Relaxed surfaces of SiFe4 (R-3m)

Miller indices refer to the conventional cell with roughly a = 4.0 Å, c = 12.2 Å. A slab's termination, or an adsorbate's site, needn't be the most stable one. Unless it was free, the lattice is the bulk crystal's, which may come from another functional.

A (01-15) slab (20 Fe and 5 Si atoms, net moment 44.9 μB), relaxed in RPBE:
25
Lattice="4.0309 0 0 2.0154 7.1321 0 0 0 22.2677" pbc="T T F"
Fe 2.015 1.47 7.093
Si 4.031 2.871 7.114
Fe 2.015 4.25 7.107
Fe 4.031 5.662 7.067
Fe 4.031 0.05 7.159
Si 2.015 0.029 9.11
Fe 4.031 1.459 9.123
Fe 2.015 2.854 9.108
Fe 4.031 4.319 9.136
Fe 2.015 5.732 9.098
Fe 4.031 0.009 11.108
Fe 4.031 2.88 11.144
Si 2.015 4.31 11.134
Fe 4.031 5.741 11.124
Fe 2.015 1.48 11.16
Fe 2.015 0.029 13.144
Fe 4.031 4.301 13.131
Si 4.031 1.459 13.158
Fe 2.015 2.889 13.17
Fe 2.015 5.767 13.159
Fe 2.015 1.438 15.108
Fe 4.031 0.019 15.174
Fe 4.031 2.959 15.2
Fe 2.015 4.371 15.16
Si 4.031 5.75 15.154

A (01-15) slab with CO2H added as an adsorbate (1 C, 40 Fe, 1 H, 2 O and 10 Si atoms, net moment 88.5 μB), relaxed in RPBE with the first 30 atoms held:
54
Lattice="2.0154 7.1321 0 -8.0617 0 0 0 0 22.2677" pbc="T T F"
Fe -6.046 1.47 5.843
Fe -2.015 1.47 5.843
Fe -4.031 5.662 5.817
Fe 0 5.662 5.817
Fe -4.031 0.05 5.909
Fe 0 0.05 5.909
Si -4.031 2.871 5.864
Si 0 2.871 5.864
Fe -6.046 4.25 5.857
Fe -2.015 4.25 5.857
Fe -6.046 5.732 7.848
Fe -2.015 5.732 7.848
Si -6.046 0.029 7.86
Si -2.015 0.029 7.86
Fe -4.031 1.459 7.873
Fe 0 1.459 7.873
Fe -6.046 2.854 7.858
Fe -2.015 2.854 7.858
Fe -4.031 4.319 7.886
Fe 0 4.319 7.886
Fe -4.031 0.009 9.858
Fe 0 0.009 9.858
Fe -6.046 1.48 9.91
Fe -2.015 1.48 9.91
Fe -4.031 2.88 9.894
Fe 0 2.88 9.894
Si -6.046 4.31 9.884
Si -2.015 4.31 9.884
Fe -4.031 5.741 9.874
Fe 0 5.741 9.874
Fe -6.043 0.042 11.891
Fe -2.021 0.045 11.886
Si -4.034 1.466 11.943
Si 0.001 1.466 11.897
Fe -6.047 2.887 11.939
Fe -2.016 2.879 11.935
Fe -4.029 4.295 11.895
Fe -0.002 4.309 11.877
Fe -6.045 5.769 11.883
Fe -2.018 5.753 11.884
Fe 0.005 0.022 13.881
Fe -4.032 0.053 13.894
Fe -6.069 1.441 13.904
Fe -1.988 1.434 13.899
Fe 0.001 2.973 13.932
Fe -6.063 4.428 13.887
Fe -1.995 4.404 13.873
Si -4.001 5.786 13.875
Si -0.024 5.81 13.885
Fe -4.029 3.036 14.049
C -4.051 0.874 15.632
O -4.06 2.156 15.828
H -2.038 6.371 16.56
O -4.064 0.186 16.8

A (01-15) slab with CO2H added as an adsorbate (1 C, 40 Fe, 1 H, 2 O and 10 Si atoms, net moment 89.1 μB), relaxed in RPBE with the first 30 atoms held:
54
Lattice="2.0154 7.1321 0 -8.0617 0 0 0 0 22.2677" pbc="T T F"
Fe -6.046 1.47 5.843
Fe -2.015 1.47 5.843
Fe -4.031 5.662 5.817
Fe 0 5.662 5.817
Fe -4.031 0.05 5.909
Fe 0 0.05 5.909
Si -4.031 2.871 5.864
Si 0 2.871 5.864
Fe -6.046 4.25 5.857
Fe -2.015 4.25 5.857
Fe -6.046 5.732 7.848
Fe -2.015 5.732 7.848
Si -6.046 0.029 7.86
Si -2.015 0.029 7.86
Fe -4.031 1.459 7.873
Fe 0 1.459 7.873
Fe -6.046 2.854 7.858
Fe -2.015 2.854 7.858
Fe -4.031 4.319 7.886
Fe 0 4.319 7.886
Fe -4.031 0.009 9.858
Fe 0 0.009 9.858
Fe -6.046 1.48 9.91
Fe -2.015 1.48 9.91
Fe -4.031 2.88 9.894
Fe 0 2.88 9.894
Si -6.046 4.31 9.884
Si -2.015 4.31 9.884
Fe -4.031 5.741 9.874
Fe 0 5.741 9.874
Fe -6.041 0.025 11.885
Fe -2.018 0.047 11.899
Si -4.02 1.466 11.912
Si -0.004 1.469 11.918
Fe -6.048 2.883 11.925
Fe -4.019 4.297 11.874
Fe -0.002 4.282 11.901
Fe -6.047 5.755 11.884
Fe -2.003 5.769 11.89
Fe -2.011 2.89 11.952
Fe -6.027 1.442 13.841
Fe -2.004 1.362 13.942
Fe -6.033 4.363 13.889
Fe -2.013 4.4 13.948
Si -4.008 5.727 13.892
Si -0.005 5.753 13.883
Fe -6.012 7.09 13.863
Fe -2.021 7.131 13.895
Fe -4.014 2.976 13.953
Fe 0.005 2.958 14.04
C -1.855 3.442 15.605
O -1.278 2.264 15.67
H -2.543 4.812 16.692
O -2.158 3.925 16.833

A (01-15) slab with CO2H added as an adsorbate (1 C, 40 Fe, 1 H, 2 O and 10 Si atoms, net moment 89.6 μB), relaxed in RPBE with the first 30 atoms held:
54
Lattice="2.0154 7.1321 0 -8.0617 0 0 0 0 22.2677" pbc="T T F"
Fe -6.046 1.47 5.843
Fe -2.015 1.47 5.843
Fe -4.031 5.662 5.817
Fe 0 5.662 5.817
Fe -4.031 0.05 5.909
Fe 0 0.05 5.909
Si -4.031 2.871 5.864
Si 0 2.871 5.864
Fe -6.046 4.25 5.857
Fe -2.015 4.25 5.857
Fe -6.046 5.732 7.848
Fe -2.015 5.732 7.848
Si -6.046 0.029 7.86
Si -2.015 0.029 7.86
Fe -4.031 1.459 7.873
Fe 0 1.459 7.873
Fe -6.046 2.854 7.858
Fe -2.015 2.854 7.858
Fe -4.031 4.319 7.886
Fe 0 4.319 7.886
Fe -4.031 0.009 9.858
Fe 0 0.009 9.858
Fe -6.046 1.48 9.91
Fe -2.015 1.48 9.91
Fe -4.031 2.88 9.894
Fe 0 2.88 9.894
Si -6.046 4.31 9.884
Si -2.015 4.31 9.884
Fe -4.031 5.741 9.874
Fe 0 5.741 9.874
Fe -6.053 0.019 11.849
Fe -2.018 0.043 11.868
Si -4.048 1.459 11.895
Si 0.007 1.474 11.922
Fe -6.053 2.907 11.95
Fe -2.02 2.891 11.923
Fe -4.039 4.299 11.894
Fe -0.006 4.289 11.905
Fe -6.054 5.763 11.929
Fe -2.017 5.768 11.906
Fe -2.041 1.446 13.832
Si -0.045 5.807 13.844
Fe -4.048 0.027 13.921
Fe -0.017 0.021 13.925
Fe -6.029 1.378 13.863
Fe -2.035 4.365 13.905
Si -4.031 5.774 13.881
Fe -4.06 2.942 13.959
Fe -0.021 2.931 14.039
Fe -6.065 4.442 14.02
C -6.262 2.201 15.587
O -6.802 3.399 15.673
H -5.677 0.77 16.66
O -6.057 1.658 16.809

A (01-15) slab with CO2H added as an adsorbate (1 C, 40 Fe, 1 H, 2 O and 10 Si atoms, net moment 90 μB), relaxed in RPBE with the first 30 atoms held:
54
Lattice="2.0154 7.1321 0 -8.0617 0 0 0 0 22.2677" pbc="T T F"
Fe -6.046 1.47 5.843
Fe -2.015 1.47 5.843
Fe -4.031 5.662 5.817
Fe 0 5.662 5.817
Fe -4.031 0.05 5.909
Fe 0 0.05 5.909
Si -4.031 2.871 5.864
Si 0 2.871 5.864
Fe -6.046 4.25 5.857
Fe -2.015 4.25 5.857
Fe -6.046 5.732 7.848
Fe -2.015 5.732 7.848
Si -6.046 0.029 7.86
Si -2.015 0.029 7.86
Fe -4.031 1.459 7.873
Fe 0 1.459 7.873
Fe -6.046 2.854 7.858
Fe -2.015 2.854 7.858
Fe -4.031 4.319 7.886
Fe 0 4.319 7.886
Fe -4.031 0.009 9.858
Fe 0 0.009 9.858
Fe -6.046 1.48 9.91
Fe -2.015 1.48 9.91
Fe -4.031 2.88 9.894
Fe 0 2.88 9.894
Si -6.046 4.31 9.884
Si -2.015 4.31 9.884
Fe -4.031 5.741 9.874
Fe 0 5.741 9.874
Fe -6.04 0.039 11.865
Fe -2.018 0.034 11.869
Si -4.031 1.502 11.924
Si 0.006 1.465 11.89
Fe -6.047 2.914 11.947
Fe -2.011 2.889 11.923
Fe -4.035 4.277 11.912
Fe 0.012 4.305 11.881
Fe -6.039 5.753 11.933
Fe -2.017 5.758 11.89
Fe -6.046 1.422 13.823
Fe -1.995 1.428 13.828
Si -4.023 5.785 13.832
Fe -4.022 0.015 13.872
Fe 0 0.036 13.898
Fe 0.006 2.956 13.935
Fe -2.005 4.378 13.889
Si 0 5.776 13.857
Fe -4.014 2.916 14.129
Fe -6.052 4.403 14.113
O -4.17 2.904 16.114
O -6.024 4.212 16.148
C -5.104 3.544 16.706
H -5.105 3.502 17.811

A (01-15) slab with CO2H added as an adsorbate (1 C, 40 Fe, 1 H, 2 O and 10 Si atoms, net moment 89.9 μB), relaxed in RPBE with the first 30 atoms held:
54
Lattice="2.0154 7.1321 0 -8.0617 0 0 0 0 22.2677" pbc="T T F"
Fe -6.046 1.47 5.843
Fe -2.015 1.47 5.843
Fe -4.031 5.662 5.817
Fe 0 5.662 5.817
Fe -4.031 0.05 5.909
Fe 0 0.05 5.909
Si -4.031 2.871 5.864
Si 0 2.871 5.864
Fe -6.046 4.25 5.857
Fe -2.015 4.25 5.857
Fe -6.046 5.732 7.848
Fe -2.015 5.732 7.848
Si -6.046 0.029 7.86
Si -2.015 0.029 7.86
Fe -4.031 1.459 7.873
Fe 0 1.459 7.873
Fe -6.046 2.854 7.858
Fe -2.015 2.854 7.858
Fe -4.031 4.319 7.886
Fe 0 4.319 7.886
Fe -4.031 0.009 9.858
Fe 0 0.009 9.858
Fe -6.046 1.48 9.91
Fe -2.015 1.48 9.91
Fe -4.031 2.88 9.894
Fe 0 2.88 9.894
Si -6.046 4.31 9.884
Si -2.015 4.31 9.884
Fe -4.031 5.741 9.874
Fe 0 5.741 9.874
Fe -0.013 4.296 11.842
Fe -2.017 0.043 11.929
Fe -6.052 0.058 11.917
Si -4.031 1.446 11.894
Fe -6.054 2.875 11.931
Fe -2.019 2.868 11.931
Fe -4.034 4.301 11.86
Fe -6.05 5.782 11.912
Fe -2.025 5.764 11.894
Si -0.009 1.449 11.963
Si -0.054 5.658 13.836
Fe -4.019 2.915 13.878
Fe 0.001 3.062 13.924
Fe -2.061 4.349 13.9
Fe -6.005 4.378 13.878
Si -4.003 5.757 13.883
Fe -2.008 7.129 13.893
Fe -6.077 1.388 13.967
Fe -2.002 1.437 13.979
Fe -6.077 6.998 14.036
O -0.864 0.887 15.622
O -7.078 2.288 15.554
C -0.31 2.091 15.818
H -0.74 2.697 16.627

A (01-15) slab with CO2H added as an adsorbate (1 C, 40 Fe, 1 H, 2 O and 10 Si atoms, net moment 90.1 μB), relaxed in RPBE with the first 30 atoms held:
54
Lattice="2.0154 7.1321 0 -8.0617 0 0 0 0 22.2677" pbc="T T F"
Fe -6.046 1.47 5.843
Fe -2.015 1.47 5.843
Fe -4.031 5.662 5.817
Fe 0 5.662 5.817
Fe -4.031 0.05 5.909
Fe 0 0.05 5.909
Si -4.031 2.871 5.864
Si 0 2.871 5.864
Fe -6.046 4.25 5.857
Fe -2.015 4.25 5.857
Fe -6.046 5.732 7.848
Fe -2.015 5.732 7.848
Si -6.046 0.029 7.86
Si -2.015 0.029 7.86
Fe -4.031 1.459 7.873
Fe 0 1.459 7.873
Fe -6.046 2.854 7.858
Fe -2.015 2.854 7.858
Fe -4.031 4.319 7.886
Fe 0 4.319 7.886
Fe -4.031 0.009 9.858
Fe 0 0.009 9.858
Fe -6.046 1.48 9.91
Fe -2.015 1.48 9.91
Fe -4.031 2.88 9.894
Fe 0 2.88 9.894
Si -6.046 4.31 9.884
Si -2.015 4.31 9.884
Fe -4.031 5.741 9.874
Fe 0 5.741 9.874
Fe -6.049 0.034 11.892
Fe -2.009 0.049 11.918
Si -4.025 1.454 11.895
Fe -6.052 2.878 11.909
Fe -2.006 2.879 11.928
Fe -4.029 4.301 11.86
Fe 0.009 4.295 11.885
Fe -6.047 5.786 11.925
Fe -2.008 5.77 11.887
Si 0 1.437 11.96
Fe -6.017 1.441 13.845
Fe -4.009 0.018 13.905
Fe -1.993 1.449 13.936
Fe -4.03 2.96 13.916
Fe -6.024 4.359 13.881
Fe -2.022 4.403 13.863
Si -4.003 5.734 13.859
Si 0.017 5.742 13.874
Fe 0.001 3.001 13.994
Fe -5.998 7.092 14.065
O -1.032 2.235 15.797
O -7.946 0.302 16.115
C -0.437 1.351 16.53
H -0.427 1.549 17.619

A (01-15) slab (40 Fe and 10 Si atoms, net moment 90 μB), relaxed in RPBE with the first 30 atoms held:
50
Lattice="2.0154 7.1321 0 -8.0617 0 0 0 0 22.2677" pbc="T T F"
Fe -6.046 1.47 5.843
Fe -2.015 1.47 5.843
Fe -4.031 5.662 5.817
Fe 0 5.662 5.817
Fe -4.031 0.05 5.909
Fe 0 0.05 5.909
Si -4.031 2.871 5.864
Si 0 2.871 5.864
Fe -6.046 4.25 5.857
Fe -2.015 4.25 5.857
Fe -6.046 5.732 7.848
Fe -2.015 5.732 7.848
Si -6.046 0.029 7.86
Si -2.015 0.029 7.86
Fe -4.031 1.459 7.873
Fe 0 1.459 7.873
Fe -6.046 2.854 7.858
Fe -2.015 2.854 7.858
Fe -4.031 4.319 7.886
Fe 0 4.319 7.886
Fe -4.031 0.009 9.858
Fe 0 0.009 9.858
Fe -6.046 1.48 9.91
Fe -2.015 1.48 9.91
Fe -4.031 2.88 9.894
Fe 0 2.88 9.894
Si -6.046 4.31 9.884
Si -2.015 4.31 9.884
Fe -4.031 5.741 9.874
Fe 0 5.741 9.874
Fe -6.047 0.03 11.895
Fe -2.016 0.029 11.895
Si -4.031 1.458 11.906
Si 0 1.458 11.907
Fe -6.047 2.89 11.92
Fe -2.015 2.89 11.92
Fe -4.031 4.301 11.882
Fe 0 4.302 11.882
Fe -6.046 5.769 11.91
Fe -2.016 5.769 11.91
Fe -4.032 0.022 13.927
Fe -0.001 0.021 13.927
Fe -6.047 1.441 13.86
Fe -2.016 1.44 13.861
Fe -6.047 4.371 13.913
Fe -2.015 4.372 13.912
Si -4.031 5.75 13.906
Si 0 5.75 13.906
Fe -4.031 2.959 13.952
Fe 0 2.958 13.952
